Relaxed structures: P4/mbm Hf3Ge2(110) on P2/c InNbO4(110)

2 cells of Hf3Ge2(110) on 2 of InNbO4(110), with [001] along [1-10]; the film is strained by +3.1% and +1.9% in the plane and −1.7% along its normal. The learned potential PET-MAD placed the film on the substrate, for up to three pairs of terminations. DFT then relaxed up to 6 Å on each side of the interface, with the rest of the substrate held and the rest of the film rigid, and the same atoms of each slab alone.

The interface (24 Ge, 36 Hf, 20 In, 20 Nb and 80 O atoms), relaxed in r2SCAN+rVV10:
180
Lattice="-0.0866 7.5468 0 -10.2926 0 0 0 0 46.08" pbc="T T F"
O -9.011 1.048 6.672
O -3.864 1.048 6.672
O -8.536 4.556 6.73
O -3.389 4.556 6.73
In -8.753 6.582 7.302
In -3.607 6.582 7.302
Nb -9.021 2.817 7.382
Nb -3.875 2.817 7.382
O -5.59 3.191 7.785
O -0.444 3.191 7.785
O -6.895 7.212 7.925
O -1.748 7.212 7.925
O -8.146 2.551 9.014
O -3 2.551 9.014
O -9.767 6.237 9.104
O -4.621 6.237 9.104
Nb -6.291 7.186 9.647
Nb -1.145 7.186 9.647
In -6.312 3.42 9.722
In -1.166 3.42 9.722
O -5.476 1.367 9.904
O -0.329 1.367 9.904
O -7.24 5.285 9.929
O -2.094 5.285 9.929
O -7.852 0.002 10.718
O -2.705 0.002 10.718
O -9.665 3.933 10.785
O -4.519 3.933 10.785
In -8.863 1.82 11.009
In -3.717 1.82 11.009
Nb -8.872 5.631 10.995
Nb -3.726 5.631 10.995
O -5.344 6.615 11.514
O -0.197 6.615 11.514
O -7.101 2.847 11.678
O -1.954 2.847 11.678
O -8.119 5.521 12.717
O -2.973 5.521 12.717
O -9.83 1.754 12.87
O -4.684 1.754 12.87
Nb -6.303 2.767 13.385
Nb -1.157 2.767 13.385
In -6.346 6.555 13.373
In -1.2 6.555 13.373
O -7.257 0.854 13.625
O -2.11 0.854 13.625
O -5.546 4.478 13.592
O -0.4 4.478 13.592
O -7.922 3.097 14.473
O -2.776 3.097 14.473
O -9.719 7.02 14.506
O -4.573 7.02 14.506
Nb -8.876 1.184 14.712
Nb -3.73 1.184 14.712
In -8.919 4.943 14.725
In -3.773 4.943 14.725
O -5.349 2.197 15.227
O -0.203 2.197 15.227
O -7.146 5.977 15.38
O -2 5.977 15.38
O -8.119 1.089 16.433
O -2.973 1.089 16.433
O -9.916 4.869 16.586
O -4.77 4.869 16.586
In -6.346 2.123 17.088
In -1.2 2.123 17.088
Nb -6.389 5.882 17.101
Nb -1.243 5.882 17.101
O -5.546 0.046 17.307
O -0.4 0.046 17.307
O -7.343 3.969 17.34
O -2.197 3.969 17.34
O -9.719 2.589 18.221
O -4.573 2.589 18.221
O -8.009 6.212 18.188
O -2.863 6.212 18.188
In -8.919 0.511 18.44
In -3.773 0.511 18.44
Nb -8.963 4.299 18.428
Nb -3.816 4.299 18.428
O -5.436 5.312 18.943
O -0.29 5.312 18.943
O -7.146 1.545 19.096
O -2 1.545 19.096
O -8.209 4.199 20.148
O -3.09 4.287 20.167
O -9.937 0.343 20.289
O -4.763 0.412 20.314
Nb -1.22 1.388 20.817
Nb -6.331 1.493 20.791
In -6.422 5.25 20.779
In -1.272 5.292 20.803
O -7.471 7.059 20.882
O -0.503 3.121 20.964
O -5.556 3.21 21.003
O -2.338 7.115 21.141
O -7.95 1.721 21.923
O -2.814 1.84 21.976
In -9.002 3.521 22.062
In -3.763 3.719 22.181
O -9.881 5.638 22.204
Nb -8.927 7.348 22.168
Nb -3.849 0.018 22.266
O -4.944 5.829 22.3
O -5.465 1.031 22.612
O -0.166 0.804 22.674
O -7.251 4.482 22.759
O -2.05 4.823 22.752
O -7.76 7.062 23.576
O -9.989 3.357 23.866
O -3.425 0.148 24.054
O -4.523 3.976 24.113
Nb -6.155 5.15 24.104
Nb -0.724 4.881 24.194
In -6.627 1.176 24.484
In -1.14 1.116 24.552
O -1.403 6.551 25.033
O -5.496 6.65 25.223
O -1.944 4.068 25.597
Ge -8.973 5.837 25.816
O -6.059 4.165 25.899
Hf -3.965 0.337 26.087
Ge -9.083 2.255 26.08
Hf -3.936 4.004 26.153
Hf -6.581 2.446 26.995
Hf -1.355 2.473 27.011
Hf -6.575 5.909 26.993
Hf -1.403 5.895 26.976
Hf -9.038 0.254 27.904
Hf -9.139 4.142 27.992
Ge -3.952 2.225 28.148
Ge -3.952 5.953 28.114
Hf -2.188 0.336 29.414
Hf -5.646 0.333 29.471
Ge -7.704 2.198 29.541
Ge -0.152 2.194 29.543
Hf -2.188 4.112 29.53
Ge -7.743 5.988 29.544
Hf -5.684 4.101 29.588
Ge -0.201 6.04 29.554
Ge -3.915 2.203 30.805
Ge -3.964 6.009 30.804
Hf -9.052 0.331 31.217
Hf -9.095 4.105 31.217
Hf -6.501 2.219 32.008
Hf -1.355 2.216 32.008
Hf -6.544 5.992 32.008
Hf -1.399 5.99 32.008
Hf -3.907 0.332 32.799
Hf -3.95 4.106 32.799
Ge -9.073 2.218 33.182
Ge -9.116 5.992 33.182
Hf -7.302 0.333 34.472
Hf -0.51 0.329 34.472
Ge -5.279 2.222 34.474
Ge -2.577 2.218 34.472
Hf -7.346 4.106 34.472
Hf -0.553 4.102 34.472
Ge -5.322 5.996 34.474
Ge -2.62 5.991 34.472
Ge -9.074 2.22 35.785
Ge -9.117 5.993 35.785
Hf -3.908 0.331 36.189
Hf -3.952 4.105 36.189
Hf -6.497 2.218 36.907
Hf -1.364 2.215 36.906
Hf -6.541 5.992 36.907
Hf -1.407 5.988 36.906
Hf -9.059 0.33 37.846
Hf -9.102 4.104 37.846
Ge -3.929 2.213 38.311
Ge -3.972 5.986 38.311
Hf -5.817 0.334 39.17
Hf -2.004 0.327 39.167
Hf -5.86 4.107 39.17
Hf -2.047 4.101 39.167
Ge -7.734 2.213 39.422
Ge -0.127 2.22 39.421
Ge -7.777 5.986 39.422
Ge -0.17 5.994 39.421

The strained slab of P4/mbm Hf3Ge2(110) alone (24 Ge and 36 Hf atoms), relaxed in r2SCAN+rVV10:
60
Lattice="-0.0866 7.5468 0 -10.2926 0 0 0 0 26.88" pbc="T T F"
Ge -9.043 2.201 6.692
Ge -9.085 5.974 6.692
Hf -3.849 0.336 7.152
Hf -3.946 4.063 7.153
Hf -6.469 2.032 7.752
Hf -1.323 2.368 7.752
Hf -1.356 5.814 7.753
Hf -6.521 6.133 7.753
Hf -9.061 0.315 8.659
Hf -9.025 4.085 8.66
Ge -3.896 2.2 9.022
Ge -3.939 5.973 8.996
Hf -2.095 0.314 10.246
Hf -5.697 4.087 10.246
Hf -5.627 0.308 10.279
Ge -7.664 2.183 10.279
Ge -0.129 2.218 10.279
Hf -2.165 4.092 10.279
Ge -7.709 5.976 10.279
Ge -0.17 5.971 10.28
Ge -3.896 2.201 11.579
Ge -3.939 5.974 11.571
Hf -9.02 0.314 11.969
Hf -9.063 4.087 11.969
Hf -6.469 2.201 12.76
Hf -1.324 2.198 12.76
Hf -6.512 5.974 12.76
Hf -1.367 5.972 12.76
Hf -3.875 0.315 13.551
Hf -3.919 4.088 13.551
Ge -9.041 2.201 13.934
Ge -9.085 5.974 13.934
Hf -7.271 0.315 15.224
Hf -0.478 0.311 15.224
Ge -5.247 2.205 15.225
Ge -2.545 2.2 15.224
Hf -7.314 4.088 15.224
Hf -0.522 4.085 15.224
Ge -5.29 5.978 15.225
Ge -2.588 5.974 15.224
Ge -9.042 2.202 16.537
Ge -9.085 5.975 16.537
Hf -3.877 0.314 16.941
Hf -3.92 4.087 16.941
Hf -6.466 2.201 17.659
Hf -1.332 2.197 17.658
Hf -6.509 5.974 17.659
Hf -1.375 5.97 17.658
Hf -9.027 0.313 18.598
Hf -9.071 4.086 18.598
Ge -3.897 2.195 19.063
Ge -3.941 5.968 19.063
Hf -5.785 0.316 19.922
Hf -1.972 0.309 19.918
Hf -5.829 4.09 19.922
Hf -2.016 4.083 19.918
Ge -7.702 2.195 20.174
Ge -0.095 2.203 20.173
Ge -7.745 5.968 20.174
Ge -0.139 5.976 20.173

The interface (24 Ge, 36 Hf, 20 In, 20 Nb and 80 O atoms), relaxed in r2SCAN+rVV10:
180
Lattice="-0.0866 7.5468 0 -10.2926 0 0 0 0 48" pbc="T T F"
O -9.011 1.048 7.089
O -3.864 1.048 7.089
O -8.536 4.556 7.147
O -3.389 4.556 7.147
In -8.753 6.582 7.719
In -3.607 6.582 7.719
Nb -9.021 2.817 7.799
Nb -3.875 2.817 7.799
O -5.59 3.191 8.202
O -0.444 3.191 8.202
O -6.895 7.212 8.342
O -1.748 7.212 8.342
O -8.146 2.551 9.431
O -3 2.551 9.431
O -9.767 6.237 9.521
O -4.621 6.237 9.521
In -6.312 3.42 10.139
In -1.166 3.42 10.139
Nb -6.291 7.186 10.064
Nb -1.145 7.186 10.064
O -5.476 1.367 10.321
O -0.329 1.367 10.321
O -7.24 5.285 10.346
O -2.094 5.285 10.346
O -7.852 0.002 11.136
O -2.705 0.002 11.136
O -9.665 3.933 11.202
O -4.519 3.933 11.202
In -8.863 1.82 11.427
In -3.717 1.82 11.427
Nb -8.872 5.631 11.412
Nb -3.726 5.631 11.412
O -5.344 6.615 11.931
O -0.197 6.615 11.931
O -7.101 2.847 12.095
O -1.954 2.847 12.095
O -8.119 5.521 13.134
O -2.973 5.521 13.134
O -9.83 1.754 13.287
O -4.684 1.754 13.287
Nb -6.303 2.767 13.802
Nb -1.157 2.767 13.802
In -6.346 6.555 13.79
In -1.2 6.555 13.79
O -7.257 0.854 14.042
O -2.11 0.854 14.042
O -5.546 4.478 14.009
O -0.4 4.478 14.009
O -7.922 3.097 14.89
O -2.776 3.097 14.89
O -9.719 7.02 14.923
O -4.573 7.02 14.923
Nb -8.876 1.184 15.129
Nb -3.73 1.184 15.129
In -8.919 4.943 15.142
In -3.773 4.943 15.142
O -5.349 2.197 15.644
O -0.203 2.197 15.644
O -7.146 5.977 15.797
O -2 5.977 15.797
O -8.119 1.089 16.85
O -2.973 1.089 16.85
O -9.916 4.869 17.003
O -4.77 4.869 17.003
In -6.346 2.123 17.506
In -1.2 2.123 17.506
Nb -6.389 5.882 17.518
Nb -1.243 5.882 17.518
O -5.546 0.046 17.724
O -0.4 0.046 17.724
O -7.343 3.969 17.758
O -2.197 3.969 17.758
O -9.719 2.589 18.639
O -4.573 2.589 18.639
O -8.009 6.212 18.605
O -2.863 6.212 18.605
Nb -8.963 4.299 18.845
Nb -3.816 4.299 18.845
In -8.919 0.511 18.857
In -3.773 0.511 18.857
O -5.436 5.312 19.36
O -0.29 5.312 19.36
O -7.146 1.545 19.513
O -2 1.545 19.513
O -3.003 4.224 20.532
O -8.191 4.214 20.579
O -9.934 0.413 20.713
O -4.788 0.475 20.719
Nb -6.408 1.416 21.245
Nb -1.257 1.42 21.232
In -6.426 5.233 21.23
In -1.243 5.25 21.224
O -0.448 3.105 21.442
O -5.653 3.147 21.463
O -7.433 7.061 21.467
O -2.285 7.066 21.486
O -2.896 1.801 22.259
O -8.032 1.768 22.354
In -3.825 3.668 22.427
O -9.784 5.666 22.359
O -4.69 5.717 22.351
In -8.988 3.633 22.583
Nb -9.062 7.407 22.57
Nb -3.908 7.453 22.603
O -5.522 0.8 23.142
O -0.334 0.809 23.146
O -1.999 4.536 23.163
O -7.153 4.472 23.411
O -8.367 7.216 24.245
O -3.164 7.513 24.241
O -4.347 3.926 24.421
O -9.951 3.664 24.456
Nb -1.366 4.101 24.875
Nb -6.037 4.292 24.891
In -6.522 0.437 24.996
In -1.192 0.458 25.037
O -2.177 2.509 25.547
O -6.118 2.454 25.6
O -1.881 5.794 25.637
O -5.663 6.084 25.568
Ge -0.062 0.457 27.523
Ge -7.697 0.419 27.578
Hf -5.814 2.383 27.623
Hf -2.091 2.359 27.61
Ge -0.107 4.157 27.607
Ge -7.763 4.252 27.552
Hf -2.065 6.019 27.625
Hf -5.817 6.068 27.621
Ge -3.904 0.439 28.6
Ge -3.95 4.21 28.654
Hf -9.026 2.329 29.147
Hf -9.116 6.09 29.143
Hf -6.468 0.44 30.047
Hf -1.329 0.457 30.012
Hf -6.519 4.22 30.057
Hf -1.371 4.183 30.067
Hf -3.917 2.31 30.767
Hf -3.955 6.111 30.766
Ge -9.049 0.435 31.157
Ge -9.084 4.211 31.175
Ge -5.245 0.441 32.478
Ge -2.543 0.437 32.477
Hf -7.312 2.325 32.477
Hf -0.519 2.321 32.477
Ge -5.288 4.215 32.478
Ge -2.586 4.21 32.477
Hf -7.355 6.098 32.477
Hf -0.563 6.095 32.477
Ge -9.04 0.438 33.768
Ge -9.084 4.212 33.768
Hf -3.915 2.324 34.151
Hf -3.958 6.097 34.151
Hf -6.468 0.435 34.942
Hf -1.321 0.437 34.942
Hf -6.511 4.208 34.942
Hf -1.364 4.211 34.942
Hf -9.063 2.325 35.733
Hf -9.106 6.098 35.733
Ge -3.893 0.436 36.114
Ge -3.936 4.209 36.114
Ge -7.654 0.433 37.408
Ge -0.132 0.445 37.405
Hf -5.668 2.32 37.416
Hf -2.163 2.325 37.415
Ge -7.697 4.206 37.408
Ge -0.175 4.218 37.405
Hf -5.711 6.094 37.416
Hf -2.206 6.098 37.415
Ge -3.89 0.435 38.679
Ge -3.934 4.208 38.679
Hf -9.068 2.324 39.015
Hf -9.111 6.097 39.015
Hf -6.467 0.424 39.955
Hf -1.317 0.44 39.954
Hf -6.51 4.197 39.955
Hf -1.36 4.213 39.954
Hf -3.92 2.321 40.511
Hf -3.963 6.095 40.511
Ge -9.038 0.44 40.98
Ge -9.081 4.214 40.98

The strained slab of P4/mbm Hf3Ge2(110) alone (24 Ge and 36 Hf atoms), relaxed in r2SCAN+rVV10:
60
Lattice="-0.0866 7.5468 0 -10.2926 0 0 0 0 26.88" pbc="T T F"
Ge -7.664 0.439 6.653
Ge -0.097 0.45 6.652
Ge -7.707 4.212 6.653
Ge -0.14 4.223 6.652
Hf -5.807 2.336 6.939
Hf -1.997 2.327 6.939
Hf -5.851 6.109 6.939
Hf -2.039 6.1 6.94
Ge -3.88 0.445 7.825
Ge -3.924 4.218 7.825
Hf -9.049 2.331 8.25
Hf -9.092 6.104 8.25
Hf -6.463 0.444 9.221
Hf -1.298 0.446 9.221
Hf -6.506 4.218 9.221
Hf -1.341 4.217 9.22
Hf -3.902 2.332 9.955
Hf -3.946 6.105 9.955
Ge -9.027 0.444 10.327
Ge -9.07 4.217 10.327
Ge -5.232 0.449 11.665
Ge -2.529 0.444 11.664
Hf -7.298 2.332 11.664
Hf -0.506 2.328 11.664
Ge -5.275 4.222 11.665
Ge -2.573 4.218 11.664
Hf -7.342 6.106 11.664
Hf -0.549 6.102 11.664
Ge -9.027 0.446 12.955
Ge -9.07 4.219 12.955
Hf -3.902 2.331 13.338
Hf -3.945 6.104 13.338
Hf -6.455 0.442 14.129
Hf -1.307 0.445 14.129
Hf -6.498 4.216 14.129
Hf -1.351 4.218 14.129
Hf -9.049 2.332 14.921
Hf -9.093 6.105 14.921
Ge -3.879 0.443 15.302
Ge -3.923 4.217 15.302
Ge -7.641 0.44 16.596
Ge -0.119 0.452 16.592
Hf -5.654 2.328 16.604
Hf -2.15 2.332 16.602
Ge -7.684 4.213 16.596
Ge -0.162 4.225 16.592
Hf -5.698 6.101 16.604
Hf -2.193 6.106 16.602
Ge -3.877 0.442 17.866
Ge -3.92 4.215 17.866
Hf -9.055 2.331 18.203
Hf -9.098 6.104 18.203
Hf -6.453 0.431 19.142
Hf -1.303 0.447 19.142
Hf -6.497 4.205 19.142
Hf -1.346 4.221 19.142
Hf -3.906 2.329 19.698
Hf -3.95 6.102 19.698
Ge -9.024 0.448 20.168
Ge -9.068 4.221 20.168
